Relaxed point defects in Ta3AlC (Cmcm)

Each is one defect in a periodic cell, named by the atoms that it adds and removes. Nearby atoms may have rearranged, and its site needn't be the most stable one. Unless it was free, the lattice is the bulk crystal's, which may come from another functional.

One interstitial Si atom (Al14C14SiTa42), relaxed in r2SCAN with the lattice free:
71
Lattice="0.0006 -0.0077 8.6381 -11.1419 5.4766 -0.0056 22.2803 -21.9136 0.0208" pbc="T T T"
C 14.394 -16.452 0.04
C 6.387 -10.982 0.027
C 9.575 -10.966 0.048
C 1.62 -5.506 0.022
C 4.797 -5.493 0.026
C -3.215 -0.051 0.043
Si 0.066 -0.102 0.027
Ta 15.987 -17.927 0.401
Ta 7.995 -12.422 0.358
Ta 11.158 -12.425 0.392
Ta 3.21 -6.956 0.389
Ta 6.343 -6.957 0.366
Ta -9.327 3.875 0.44
Ta -1.723 -1.613 0.508
Al 17.546 -19.244 2.209
Ta 14.377 -15.988 2.201
Al 9.549 -13.673 2.2
Al 12.785 -13.746 2.197
Ta 6.376 -10.567 2.2
Ta 9.564 -10.435 2.198
Al 4.812 -8.304 2.198
Al 7.85 -8.329 2.227
Ta 4.81 -5.053 2.194
Ta 1.628 -5.029 2.189
Al 0.069 -2.806 2.174
Ta -3.224 0.398 2.186
Al -7.859 2.615 2.228
Ta 11.202 -15.923 2.315
Ta -1.603 -1.538 3.891
Ta 15.959 -17.921 4.023
Ta 7.999 -12.429 4.033
Ta 11.157 -12.446 4.009
Ta 3.203 -6.96 3.989
Ta 6.36 -6.948 4.03
Ta -9.487 3.99 3.954
C 9.583 -10.965 4.343
C -3.191 -0.046 4.322
C 0.037 -0.04 4.297
C 14.36 -16.448 4.363
C 6.393 -10.983 4.365
C 1.612 -5.504 4.355
C 4.785 -5.489 4.358
Ta 20.671 -20.492 4.526
Ta 12.795 -14.957 4.744
Ta 4.824 -9.531 4.731
Ta 7.979 -9.524 4.702
Ta 3.191 -4.051 4.745
Ta 0.03 -4.026 4.705
Ta -4.783 1.459 4.701
Ta -0.051 -0.429 6.321
C 20.687 -20.739 6.514
Al 19.176 -19.178 6.498
Ta 14.356 -16.93 6.518
Al 11.061 -13.741 6.531
Ta 6.402 -11.486 6.51
Ta 9.577 -11.342 6.512
Al 3.274 -8.166 6.484
Al 6.424 -8.172 6.511
Ta 1.603 -6.037 6.506
Ta 4.812 -5.977 6.506
Al -1.594 -2.696 6.509
Al 1.598 -2.684 6.506
Ta -3.134 -0.379 6.497
Al -6.359 2.775 6.503
Ta 12.897 -14.895 8.268
Ta 4.84 -9.532 8.287
Ta 7.971 -9.536 8.337
Ta 0.029 -4.069 8.305
Ta 3.201 -4.069 8.279
Ta -4.799 1.453 8.301
Ta 20.57 -20.443 8.507
